Relaxed structures from a DFT study of gaseous OsO2; name: osmium dioxide

They can include metastable forms and fragments. An ion may have rearranged or come apart. Learned potentials proposed many of the starting structures.

The neutral form of OsO2 (2 O and 1 Os atoms, triplet), relaxed in ωB97X-D3(BJ):
3
pbc="F F F"
Os -0.093 -0.406 0.146
O 1.482 0.075 0.483
O -1.389 0.331 -0.629

The cation of OsO2 (2 O and 1 Os atoms, charge +1, doublet), relaxed in ωB97X-D3(BJ):
3
pbc="F F F"
Os -0.178 -0.396 0.364
O 1.399 0.086 0.337
O -1.22 0.31 -0.701

The anion of OsO2 (2 O and 1 Os atoms, charge -1, doublet), relaxed in ωB97X-D3(BJ):
3
pbc="F F F"
Os -0.089 -0.194 0.177
O 1.586 -0.045 0.533
O -1.496 0.239 -0.71
